Relaxed structures from a DFT study of La on Sc's site in ScAl7N8 (Cm)

They can include metastable forms and reference structures, such as a clean host or a free molecule. Learned potentials proposed many of the starting structures, and made any amorphous part.

A periodic cell (Al28LaN32Sc3), relaxed in r2SCAN:
64
Lattice="-5.0116 6.3218 5.4805 5.0116 6.3218 -5.4805 -5.0257 6.3218 -5.484" pbc="T T T"
Al 0.005 11.005 -8.187
N -0.654 9.446 -7.397
Al -2.531 9.465 -7.311
Al -2.44 12.643 -7.304
N -0.526 12.643 -7.329
N 1.998 6.321 -5.463
N -3.055 9.46 -5.456
Sc 0.014 9.479 -5.494
N 2.063 9.508 -5.494
Sc -5.012 12.644 -5.496
N -2.942 12.643 -5.481
N -3.056 15.827 -5.456
Al -0.006 6.321 -5.445
Al -5.015 9.519 -5.434
Al -5.015 15.768 -5.434
N -0.509 7.836 -4.457
Al -2.378 7.908 -4.517
Al 2.497 7.946 -4.51
N -5.621 11.012 -4.495
Al -2.471 11.069 -4.547
N -0.595 11.141 -4.548
Al -2.471 14.218 -4.547
N -5.621 14.275 -4.495
N -5.695 8.137 -4.405
N -5.695 17.149 -4.405
Al -4.984 11.038 -2.75
Al 0.007 11.077 -2.793
Al -4.984 14.248 -2.75
N -3.087 4.729 -2.738
N 1.929 4.75 -2.683
Al 0.04 4.755 -2.696
N -3.087 7.914 -2.738
Al 0.039 7.888 -2.696
N 1.929 7.893 -2.683
Al -5.007 7.96 -2.707
N -3.095 11.02 -2.746
N -3.095 14.266 -2.746
N -0.734 12.643 -2.136
N -0.649 6.322 -1.934
N -5.666 9.519 -1.916
Al -7.364 12.643 -1.858
N -5.467 12.643 -1.853
Al -2.576 12.643 -1.884
N -0.524 3.142 -1.814
Al -2.44 3.161 -1.83
Al -2.529 6.321 -1.844
Al -7.543 9.5 -1.831
Al -2.441 9.482 -1.83
N -0.525 9.502 -1.814
Al -4.998 6.322 0.004
N -3.053 6.321 0.009
Sc -4.998 9.486 -0.013
N -2.949 9.457 -0.013
La -9.977 12.643 -0.03
N -7.651 12.643 -0.005
Al -2.472 4.743 0.94
N -5.607 7.824 0.933
Al -2.472 7.9 0.94
Al -2.514 11.019 0.971
Al -7.39 11.057 0.963
N -5.521 11.128 1.024
Al -5.005 7.888 2.687
N -3.088 4.773 2.761
N -3.088 7.87 2.762

A periodic cell (Al28LaN32Sc3, charge +2), relaxed in r2SCAN:
64
Lattice="-5.0116 6.3218 5.4805 5.0116 6.3218 -5.4805 -5.0257 6.3218 -5.484" pbc="T T T"
Al 0.039 11.038 -8.159
N -0.65 9.478 -7.404
Al -2.523 9.48 -7.304
Al -2.445 12.643 -7.288
N -0.529 12.643 -7.311
Al -2.524 15.806 -7.304
N -3.041 9.458 -5.453
Sc 0.009 9.46 -5.496
N 2.079 9.475 -5.464
Sc -5.032 12.644 -5.466
N -2.963 12.644 -5.472
N -3.042 15.829 -5.453
N -2.817 6.321 -5.422
Al 0.045 6.322 -5.428
Al -4.973 9.507 -5.444
Al -4.975 15.782 -5.444
Al -2.489 11.068 -4.551
N -0.604 11.143 -4.559
Al -2.489 14.219 -4.551
N -0.541 7.813 -4.465
Al -2.421 7.915 -4.483
Al 2.516 7.926 -4.491
N -5.617 10.966 -4.491
N -5.617 14.321 -4.491
N -5.613 8.03 -4.417
N -5.611 17.261 -4.42
Al 0.048 10.999 -2.846
N -3.068 4.724 -2.696
Al 0.037 4.763 -2.695
N 1.933 4.754 -2.69
Al -4.972 7.926 -2.677
N -3.069 7.918 -2.696
Al 0.037 7.881 -2.695
N 1.932 7.888 -2.69
Al -5.003 11.016 -2.741
N -3.112 11.017 -2.746
Al -5.002 14.269 -2.741
N -3.111 14.269 -2.745
N -0.771 12.641 -2.33
N -0.626 6.322 -1.914
N -5.663 9.485 -1.923
Al -2.672 12.642 -1.925
N -0.519 3.124 -1.808
Al -2.439 3.151 -1.813
Al -2.505 6.321 -1.82
Al -2.44 9.492 -1.812
N -0.521 9.517 -1.808
Al -7.384 12.643 -1.841
N -5.487 12.643 -1.81
La -0.056 12.649 -0.266
Al -4.978 6.321 0.002
N -3.034 6.322 0.031
Sc -5.004 9.506 -0.016
N -2.934 9.49 0.017
N -2.959 12.643 -0.003
Al -2.464 4.731 0.947
N -5.615 7.821 0.921
Al -2.464 7.912 0.947
Al -7.433 11.05 0.997
Al -2.492 11.039 0.988
N -5.553 11.152 1.016
Al -4.964 7.963 2.634
N -3.08 4.772 2.779
N -3.081 7.87 2.779

A periodic cell (Al28LaN32Sc3, charge +2, atomic moments summing to 1.5 μB), relaxed in r2SCAN:
64
Lattice="-5.0116 6.3218 5.4805 5.0116 6.3218 -5.4805 -5.0257 6.3218 -5.484" pbc="T T T"
Al 0.019 11.035 -8.187
N -0.652 9.476 -7.409
Al -2.524 9.477 -7.304
Al -2.447 12.638 -7.287
N -0.531 12.642 -7.304
Al -2.525 15.803 -7.289
N -2.681 6.304 -5.451
N 2.045 6.329 -5.458
Sc -0.003 9.472 -5.501
N 2.056 9.49 -5.462
N -2.957 12.635 -5.467
Sc -5.027 12.653 -5.467
Al 0.06 6.318 -5.429
Al -4.994 9.55 -5.425
N -3.054 9.457 -5.444
Al -4.998 15.787 -5.429
N -3.049 15.809 -5.442
N -0.544 7.804 -4.465
Al 2.487 7.95 -4.476
Al -2.402 7.956 -4.458
N -5.625 11 -4.469
Al -2.481 11.074 -4.534
N -0.6 11.135 -4.523
Al -2.485 14.203 -4.538
N -5.62 14.309 -4.479
N -5.61 17.263 -4.457
N -5.67 8.131 -4.37
Al 0.044 10.994 -2.802
N -3.081 4.717 -2.698
N 1.932 4.747 -2.694
Al 0.038 4.765 -2.687
Al -4.99 7.94 -2.651
N -3.084 7.913 -2.703
Al 0.03 7.871 -2.682
N 1.921 7.889 -2.676
Al -4.99 11.023 -2.727
N -3.1 11.02 -2.728
Al -4.988 14.266 -2.738
N -3.093 14.253 -2.727
N -0.728 12.619 -2.22
N -0.641 6.314 -1.913
N -5.659 9.501 -1.895
Al -7.359 12.633 -1.894
Al -2.637 12.633 -1.883
Al -2.445 3.149 -1.8
N -0.521 3.131 -1.792
Al -2.518 6.314 -1.816
Al -2.441 9.485 -1.798
N -0.526 9.488 -1.803
N -5.476 12.646 -1.806
Al -4.988 6.314 0.019
N -3.047 6.323 0.033
Sc -5.005 9.495 0.009
N -2.946 9.482 0.021
Al -2.474 4.738 0.95
Al -2.465 7.908 0.947
N -5.614 7.812 0.959
Al -7.434 10.993 1.017
Al -2.464 11.028 0.984
N -5.566 11.161 1.022
Al -4.967 7.946 2.669
N -3.077 4.761 2.785
N -3.081 7.865 2.787
La -4.998 6.44 5.358

A periodic cell (Al28LaN32Sc3, charge -2), relaxed in r2SCAN:
64
Lattice="-5.0116 6.3218 5.4805 5.0116 6.3218 -5.4805 -5.0257 6.3218 -5.484" pbc="T T T"
Al 0.011 11.028 -8.246
N -0.636 9.463 -7.47
N -0.519 12.668 -7.384
Al -2.516 9.47 -7.333
Al -2.431 12.639 -7.329
N 2.029 6.351 -5.476
La -4.951 6.511 -5.548
N -2.903 9.379 -5.464
Sc -0.074 9.47 -5.53
N 1.984 9.537 -5.506
Al -0.022 12.646 -5.516
N -2.869 12.688 -5.504
Al 0.029 6.301 -5.382
Al -5.006 15.779 -5.448
N -3.041 15.831 -5.443
Al -2.503 11.06 -4.615
N -0.601 11.147 -4.56
Al -2.467 14.227 -4.556
Al -2.33 7.866 -4.499
Al 2.51 8.015 -4.523
N -5.611 14.281 -4.525
N -5.618 17.239 -4.497
N -0.467 7.822 -4.449
N -5.69 8.295 -4.428
N -5.77 11.084 -4.335
N 2.011 4.75 -2.755
N -3.11 7.925 -2.752
N -3.115 11.018 -2.773
Al -0.018 11.059 -2.794
Al -4.999 14.231 -2.789
N -3.125 14.24 -2.77
N -3.092 4.728 -2.724
Al 0.05 7.903 -2.694
N 1.945 7.915 -2.687
Al -5.022 8.021 -2.734
Al -5.012 11.062 -2.705
Al 0.092 4.724 -2.452
N -0.751 12.604 -2.152
N -0.71 6.411 -1.966
N -0.616 2.972 -1.875
Al -2.583 12.639 -1.907
Al -2.478 3.13 -1.836
Al -2.549 6.338 -1.841
Al -7.534 9.511 -1.805
N -5.657 9.536 -1.846
Al -2.448 9.48 -1.848
N -0.536 9.5 -1.832
Al -7.36 12.628 -1.834
N -5.464 12.664 -1.786
Al 0.054 3.472 -0.071
Sc 0.054 6.178 -0.086
N -3.106 6.338 -0.003
N -2.921 9.475 -0.022
N -7.648 12.612 0.021
Sc -4.972 9.515 0.054
N -5.6 7.817 0.907
Al -2.44 7.888 0.918
Al -2.448 11.047 0.93
Al -2.548 4.767 0.962
Al -7.369 11.053 1
N -5.493 11.129 1.134
Al -5.018 7.835 2.647
N -3.134 4.772 2.804
N -3.082 7.848 2.752

A periodic cell (Al28LaN32Sc3, charge -4), relaxed in r2SCAN:
64
Lattice="-5.0116 6.3218 5.4805 5.0116 6.3218 -5.4805 -5.0257 6.3218 -5.484" pbc="T T T"
Al -0.008 11.057 -8.26
N -0.642 9.507 -7.495
Al -2.517 9.47 -7.36
N -0.529 12.675 -7.392
Al -2.437 12.653 -7.35
Al -2.543 15.825 -7.276
N 2.226 6.479 -5.485
N -2.809 9.318 -5.482
Sc -0.103 9.382 -5.539
N 1.974 9.561 -5.482
Al -4.955 9.81 -5.462
Sc -4.943 12.49 -5.474
N -2.841 12.699 -5.522
Al -0.034 12.664 -5.513
N -3.101 15.823 -5.451
Al -2.496 11.037 -4.663
N -0.585 11.115 -4.612
Al -2.438 14.251 -4.582
N -0.428 7.672 -4.481
Al -2.29 7.778 -4.522
Al 2.556 8.068 -4.506
N -5.603 14.296 -4.548
N -5.626 17.263 -4.519
N -5.642 8.345 -4.391
N -5.76 11.114 -4.213
N 1.984 4.758 -2.776
N -3.087 7.898 -2.761
N -3.076 11.013 -2.833
Al -0.027 11.051 -2.836
Al -5.003 14.287 -2.821
N -3.118 14.258 -2.787
N -3.132 4.729 -2.681
Al 0.045 7.849 -2.718
N 1.932 7.917 -2.698
Al -5.007 8.023 -2.711
Al -4.978 11.101 -2.48
Al 0.059 4.703 -2.411
N -0.746 12.603 -2.214
N -0.694 6.401 -1.87
Al -2.446 9.481 -1.872
N -0.534 9.482 -1.888
Al -2.578 12.634 -1.922
N -0.614 2.938 -1.778
Al -2.481 3.13 -1.81
Al -2.538 6.327 -1.815
N -5.715 9.472 -1.841
Al -7.394 12.656 -1.844
N -5.553 12.826 -1.848
La 0.007 0.248 -0.101
N -3.111 6.326 0.011
N -2.834 9.419 -0.04
Al -0.024 9.469 0.001
Sc -4.909 9.696 0.017
Al -4.888 12.388 -0.003
N -7.731 12.56 0.004
Al -2.487 11.079 0.846
N -5.587 7.855 0.879
Al -2.436 7.874 0.91
Al -2.533 4.775 0.993
Al -7.446 11.028 1.023
N -5.65 11.063 1.327
Al -5.038 7.864 2.613
N -3.116 7.87 2.729
N -3.155 4.771 2.81

A periodic cell (Al28LaN32Sc3, charge -3, atomic moments summing to 0.5 μB), relaxed in r2SCAN:
64
Lattice="-5.0116 6.3218 5.4805 5.0116 6.3218 -5.4805 -5.0257 6.3218 -5.484" pbc="T T T"
Al 0.01 11.043 -8.245
N -0.635 9.486 -7.479
N -0.525 12.67 -7.387
Al -2.512 9.466 -7.343
Al -2.433 12.645 -7.335
Al -2.542 15.826 -7.287
N 2.111 6.388 -5.478
N -2.842 9.343 -5.47
Sc -0.096 9.423 -5.528
N 1.975 9.542 -5.493
Al -4.969 9.792 -5.505
Sc -4.956 12.509 -5.507
N -2.851 12.696 -5.51
Al -0.028 12.665 -5.514
Al -5.022 15.787 -5.466
N -3.069 15.831 -5.448
Al -2.5 11.047 -4.64
N -0.592 11.136 -4.589
Al -2.445 14.246 -4.572
N -0.445 7.737 -4.466
Al -2.306 7.816 -4.507
Al 2.52 8.029 -4.516
N -5.61 14.298 -4.533
N -5.604 17.254 -4.502
N -5.675 8.304 -4.416
N -5.769 11.097 -4.277
N 1.999 4.75 -2.759
N -3.098 7.912 -2.753
N -3.1 11.019 -2.803
Al -0.024 11.058 -2.819
Al -5.003 14.261 -2.804
N -3.122 14.25 -2.78
N -3.106 4.727 -2.7
Al 0.045 7.87 -2.705
N 1.933 7.908 -2.692
Al -5.018 8.015 -2.726
Al -5.006 11.073 -2.594
Al 0.072 4.714 -2.432
N -0.753 12.609 -2.195
N -0.699 6.405 -1.901
N -5.704 9.491 -1.864
Al -2.445 9.485 -1.86
N -0.534 9.492 -1.863
Al -2.581 12.638 -1.922
N -0.616 2.959 -1.825
Al -2.481 3.129 -1.821
Al -2.541 6.332 -1.824
Al -7.377 12.644 -1.843
N -5.51 12.748 -1.823
La 0.043 0.212 -0.093
N -3.107 6.335 0.006
N -2.866 9.457 -0.026
Sc -4.935 9.63 0.012
Al -4.93 12.494 0.045
N -7.694 12.585 0.01
N -5.587 7.854 0.883
Al -2.442 7.886 0.915
Al -2.44 11.054 0.908
Al -2.546 4.769 0.977
Al -7.405 11.045 1.014
N -5.57 11.113 1.241
Al -5.03 7.859 2.619
N -3.102 7.861 2.743
N -3.149 4.775 2.806

A periodic cell (Al28LaN32Sc3, charge -1, atomic moments summing to 0.5 μB), relaxed in r2SCAN:
64
Lattice="-5.0116 6.3218 5.4805 5.0116 6.3218 -5.4805 -5.0257 6.3218 -5.484" pbc="T T T"
Al 0.006 11.018 -8.221
N -0.647 9.454 -7.439
N -0.521 12.661 -7.363
Al -2.524 9.474 -7.324
Al -2.434 12.643 -7.315
N -2.639 6.317 -5.474
N 2.008 6.34 -5.469
La -4.957 6.408 -5.527
N -2.998 9.439 -5.459
Sc -0.02 9.485 -5.521
N 2.025 9.528 -5.502
Al -4.99 9.67 -5.497
N -2.895 12.669 -5.49
Al 0 6.32 -5.413
Al -5.009 15.77 -5.444
N -3.044 15.835 -5.45
Al -2.476 11.077 -4.572
N -0.591 11.148 -4.552
Al -2.469 14.226 -4.552
N -0.497 7.847 -4.462
Al -2.362 7.903 -4.512
Al 2.51 7.983 -4.523
N -5.606 14.268 -4.521
N -5.655 17.195 -4.456
N -5.685 8.222 -4.433
N -5.702 11.034 -4.403
N -3.102 11.028 -2.755
Al -0.002 11.077 -2.79
Al -4.99 14.238 -2.779
N -3.107 14.259 -2.757
N -3.093 4.734 -2.736
N 1.973 4.753 -2.724
N -3.103 7.93 -2.749
Al 0.044 7.907 -2.705
N 1.939 7.906 -2.691
Al -5.016 7.999 -2.73
Al -4.997 11.055 -2.724
Al 0.067 4.755 -2.576
N -0.736 12.631 -2.134
N -0.693 6.382 -1.975
N -0.57 3.067 -1.852
Al -2.545 6.338 -1.851
N -5.662 9.53 -1.88
Al -2.574 12.65 -1.891
Al -2.46 3.153 -1.836
Al -7.539 9.508 -1.818
Al -2.443 9.487 -1.838
N -0.529 9.507 -1.826
Al -7.361 12.644 -1.847
N -5.466 12.658 -1.821
Sc 0.037 6.218 -0.074
Al -5.017 6.33 -0.018
N -3.082 6.333 -0.003
Sc -4.984 9.506 0.022
N -2.933 9.467 -0.017
N -5.602 7.827 0.922
Al -2.448 7.893 0.923
Al -2.48 11.037 0.947
Al -2.511 4.76 0.95
Al -7.379 11.064 0.98
N -5.506 11.134 1.083
Al -5.009 7.867 2.668
N -3.107 4.779 2.784
N -3.081 7.866 2.754

A periodic cell (Al28LaN32Sc3, charge +1, atomic moments summing to 0.8 μB), relaxed in r2SCAN:
64
Lattice="-5.0116 6.3218 5.4805 5.0116 6.3218 -5.4805 -5.0257 6.3218 -5.484" pbc="T T T"
Al 0.025 11.03 -8.182
N -0.649 9.466 -7.405
Al -2.523 9.477 -7.304
Al -2.441 12.643 -7.294
N -0.527 12.643 -7.315
N -2.748 6.321 -5.458
N 2.021 6.322 -5.472
N -3.05 9.46 -5.454
Sc 0.008 9.468 -5.499
N 2.068 9.49 -5.473
Sc -5.022 12.643 -5.479
N -2.952 12.643 -5.473
N -3.05 15.827 -5.454
Al 0.014 6.322 -5.429
Al -4.995 9.51 -5.428
Al -4.995 15.777 -5.428
Al -2.483 11.065 -4.552
Al -2.483 14.221 -4.552
N -0.534 7.828 -4.46
Al -2.411 7.902 -4.503
Al 2.517 7.937 -4.498
N -5.619 10.99 -4.489
N -0.601 11.145 -4.545
N -5.619 14.297 -4.489
N -5.644 8.07 -4.421
N -5.644 17.217 -4.421
Al 0.041 11.01 -2.828
N -3.074 4.727 -2.713
Al 0.038 4.76 -2.699
N 1.932 4.752 -2.688
Al -4.987 7.934 -2.702
N -3.074 7.917 -2.713
Al 0.039 7.883 -2.699
N 1.932 7.891 -2.688
Al -4.992 11.025 -2.745
N -3.099 11.019 -2.744
Al -4.992 14.262 -2.745
N -3.099 14.268 -2.744
N -0.768 12.643 -2.283
N -0.635 6.321 -1.923
N -5.66 9.499 -1.924
Al -2.656 12.643 -1.9
N -0.523 3.134 -1.805
Al -2.443 3.161 -1.815
Al -2.515 6.322 -1.83
Al -7.534 9.488 -1.823
Al -2.442 9.482 -1.815
N -0.523 9.509 -1.805
Al -7.364 12.643 -1.837
N -5.47 12.643 -1.83
Al -4.987 6.321 0
N -3.046 6.322 0.023
Sc -5.003 9.497 -0.018
N -2.944 9.475 0.008
Al -2.465 4.738 0.942
N -5.612 7.82 0.935
Al -2.465 7.905 0.943
Al -2.494 11.027 0.982
Al -7.423 11.063 0.978
N -5.545 11.137 1.02
Al -4.971 7.955 2.652
N -3.08 4.775 2.775
N -3.079 7.868 2.775
La -5.012 6.321 5.323

A periodic cell (Al56LaN64Sc7), relaxed in r2SCAN:
128
Lattice="-10.0372 -6.3218 -0.0035 10.0372 -6.3218 0.0035 0.0141 -6.3218 10.9645" pbc="T T T"
N 1.991 -9.497 0.027
N -7.651 -6.322 -0.003
Al -5.018 -6.322 0.029
N -3.045 -6.322 0.016
N 2.079 -6.322 0.006
Al 5.065 -6.322 0.037
N 7.032 -6.322 0.019
N 1.991 -3.147 0.028
Al 0.024 -9.443 0.053
Al 0.024 -3.201 0.054
Al -2.477 -7.905 0.946
Al -2.477 -4.739 0.946
Al 2.653 -11.057 0.97
Al -2.493 -11.019 0.971
N -0.588 -7.961 0.997
Al -7.384 -7.909 0.967
Al 2.562 -7.888 0.951
Al 7.544 -7.947 0.975
N -5.52 -7.844 1.015
N 4.447 -7.805 0.999
N -5.52 -4.8 1.014
Al 2.563 -4.756 0.951
N 4.447 -4.838 0.998
N -0.589 -4.683 0.998
N -0.65 -10.836 1.075
N -0.65 -1.809 1.076
N -8.089 -7.914 2.748
Al -4.992 -11.08 2.761
N -3.093 -11.075 2.778
N 1.948 -11.052 2.751
Al 0.031 -11.014 2.778
Al -4.95 -7.887 2.772
N -3.052 -7.887 2.772
Al 0.033 -7.915 2.753
N 1.944 -7.922 2.758
Al 5.045 -7.885 2.765
N 6.945 -7.89 2.782
Al -4.95 -4.756 2.772
N -3.052 -4.757 2.772
Al 0.033 -4.728 2.753
N 1.944 -4.722 2.758
Al 0.031 -1.63 2.779
N -5.636 -6.322 3.547
Al 2.517 -12.644 3.644
N -0.618 -9.463 3.577
Al 2.508 -6.322 3.64
N 4.387 -6.322 3.555
N -0.618 -3.181 3.577
Al -2.436 -12.644 3.661
N -0.513 -12.644 3.657
Al -7.445 -9.483 3.66
N -5.533 -9.479 3.67
Al -2.499 -9.482 3.655
Al 2.592 -9.483 3.663
N 4.504 -9.486 3.673
Al 7.538 -9.483 3.658
Al -2.415 -6.322 3.668
N -0.503 -6.322 3.66
Sc 0.02 -15.792 5.489
Sc -5.009 -12.644 5.48
N -2.938 -12.643 5.486
Al 0.041 -12.644 5.514
N 1.995 -12.644 5.503
Sc 5.021 -12.643 5.486
N -7.95 -9.482 5.483
Al -4.98 -9.485 5.513
N -3.031 -9.486 5.502
Sc 0.02 -9.495 5.488
N 2.087 -9.484 5.487
Al 5.057 -9.481 5.517
N 7.006 -9.48 5.506
N -2.946 -6.322 5.485
Al 0.041 -6.322 5.495
N 1.995 -6.322 5.498
Al -2.45 -14.21 6.426
Al 2.561 -14.239 6.438
Al -7.472 -11.052 6.426
Al -2.45 -11.077 6.426
Al 7.575 -11.073 6.426
Al 2.56 -11.048 6.437
Al -2.462 -7.892 6.422
Al 2.566 -7.914 6.429
N -0.579 -7.822 6.428
N -0.579 -4.822 6.427
N -0.569 -14.124 6.482
N -0.569 -11.163 6.481
N -5.591 -10.972 6.471
N 4.439 -10.97 6.471
N -5.598 -7.995 6.468
N 4.447 -7.993 6.474
Al -4.948 -14.252 8.217
N -3.048 -14.246 8.235
Al 0.04 -14.203 8.241
N -8.095 -11.095 8.244
Al 0.04 -11.084 8.241
Al -4.948 -11.035 8.218
N -3.048 -11.042 8.235
Al 5.044 -11.034 8.229
N 6.942 -11.031 8.231
Al -4.993 -7.932 8.226
N -3.095 -7.934 8.227
Al 0.026 -7.888 8.176
N 1.942 -7.871 8.247
Al 0.026 -4.756 8.176
N 1.949 -14.212 8.251
N 1.949 -11.076 8.251
N -0.713 -6.322 8.837
N -0.623 -12.643 9.031
N -5.645 -9.495 9.022
N 4.392 -9.471 9.025
Al -2.423 -15.809 9.138
Al 2.512 -15.816 9.129
Al -7.347 -12.643 9.108
N -5.458 -12.644 9.104
Al -2.51 -12.644 9.13
Al 2.597 -12.644 9.148
N 4.517 -12.644 9.149
Al 7.487 -12.644 9.082
Al -2.423 -9.478 9.138
Al 2.512 -9.472 9.129
N -0.502 -15.819 9.152
N -0.502 -9.468 9.153
La -9.943 -12.645 10.923
N -2.941 -15.793 10.954
Sc 5.042 -15.789 10.953
Sc 0.02 -12.644 10.959
N -2.941 -9.495 10.954
Sc 5.042 -9.498 10.953

A periodic cell (Al56LaN64Sc7, charge +2, atomic moments summing to 1.5 μB), relaxed in r2SCAN:
128
Lattice="-10.0372 -6.3218 -0.0035 10.0372 -6.3218 0.0035 0.0141 -6.3218 10.9645" pbc="T T T"
N 1.976 -9.489 0.029
N -7.697 -6.328 0.011
Al -4.953 -6.318 0.025
N -3.024 -6.313 0.016
Sc 0.011 -6.307 0
Al 5.056 -6.319 0.029
Al 0.037 -3.179 0.039
N 1.993 -3.161 0.025
Al 0.03 -9.414 0.051
Al -2.457 -4.724 0.947
Al -2.518 -11.011 0.981
Al 2.616 -10.995 1.01
Al -7.437 -7.967 1.002
N -0.586 -7.957 1
Al -2.468 -7.9 0.951
Al 2.566 -7.872 0.954
Al 7.567 -7.929 0.966
N -5.577 -7.802 0.993
N 4.452 -7.807 0.986
N -5.57 -4.829 0.989
Al 2.568 -4.769 0.953
N 4.458 -4.831 0.989
N -0.577 -4.649 0.991
N -0.585 -1.704 1.016
N -0.634 -10.853 1.08
Al 0.04 -4.718 2.748
Al -4.994 -11.078 2.759
N -3.092 -11.074 2.776
Al 0.028 -11.018 2.807
N 1.936 -11.043 2.764
Al -10.006 -7.925 2.765
N -8.097 -7.919 2.764
Al -4.976 -7.879 2.768
N -3.076 -7.883 2.758
Al 0.037 -7.906 2.757
N 1.946 -7.917 2.756
Al 5.053 -7.879 2.755
N 6.959 -7.879 2.761
Al -4.969 -4.756 2.766
N -3.071 -4.75 2.754
N 1.95 -4.724 2.756
N -5.647 -6.316 3.541
N -0.627 -3.161 3.545
Al 2.511 -12.643 3.65
Al -2.515 -9.475 3.65
N -0.63 -9.455 3.568
Al 7.528 -9.475 3.642
Al 2.513 -6.321 3.641
N 4.391 -6.321 3.55
Al -2.434 -12.64 3.664
N -0.513 -12.638 3.663
Al -7.454 -9.491 3.671
N -5.543 -9.477 3.662
Al 2.588 -9.469 3.673
N 4.5 -9.48 3.66
Al -2.434 -6.316 3.656
N -0.517 -6.311 3.654
Sc -5.005 -12.642 5.477
N -2.936 -12.644 5.485
Al 0.043 -12.646 5.517
N 1.993 -12.643 5.501
Sc 5.008 -12.645 5.483
N -7.968 -9.486 5.49
Al -4.984 -9.487 5.508
N -3.036 -9.489 5.496
Sc 0.007 -9.495 5.478
N 2.076 -9.481 5.491
Al 5.059 -9.477 5.507
N 7.009 -9.474 5.493
Sc 10.038 -9.469 5.466
N -2.955 -6.322 5.476
Al 0.043 -6.322 5.481
N 1.992 -6.323 5.5
Al -2.451 -14.209 6.424
Al 2.555 -14.238 6.432
Al -7.47 -11.052 6.413
Al -2.452 -11.077 6.425
Al 2.562 -11.051 6.431
Al 7.554 -11.069 6.406
Al -2.48 -7.897 6.405
Al 2.573 -7.916 6.415
N -0.591 -7.814 6.429
N -0.593 -4.83 6.426
N -0.567 -14.133 6.479
N -0.569 -11.16 6.476
N -5.596 -10.975 6.474
N 4.441 -10.964 6.464
N -5.604 -8.001 6.463
N 4.448 -7.99 6.474
Al -9.981 -11.007 8.127
Al 0.06 -7.968 8.14
Al -4.946 -14.256 8.215
N -3.05 -14.242 8.239
Al 0.045 -14.201 8.235
Al 0.047 -11.094 8.23
N 1.955 -11.075 8.247
Al -4.949 -11.031 8.218
N -3.053 -11.046 8.239
Al 5.039 -11.033 8.218
N 6.945 -11.029 8.219
Al -5.002 -7.935 8.215
N -3.098 -7.941 8.215
N 1.947 -7.879 8.249
N 1.952 -14.218 8.251
N -8.097 -11.095 8.253
N -0.728 -6.338 8.7
Al -7.345 -12.65 9.049
N -0.609 -12.647 9.033
N -5.642 -9.493 9.03
N 4.4 -9.474 9.026
Al -2.432 -15.807 9.138
Al 2.521 -15.805 9.135
N -5.477 -12.644 9.133
Al -2.491 -12.643 9.124
Al 2.602 -12.645 9.139
N 4.531 -12.644 9.143
Al 7.394 -12.648 9.063
Al -2.424 -9.482 9.134
N -0.5 -9.472 9.146
Al 2.525 -9.488 9.131
N -0.505 -15.832 9.161
La 10.046 -12.551 10.812
N -2.942 -15.789 10.96
N 2.098 -12.643 10.96
N 7.079 -12.631 10.963
Sc -4.987 -9.474 10.952
N -2.926 -9.477 10.958
Sc 5.031 -9.479 10.955
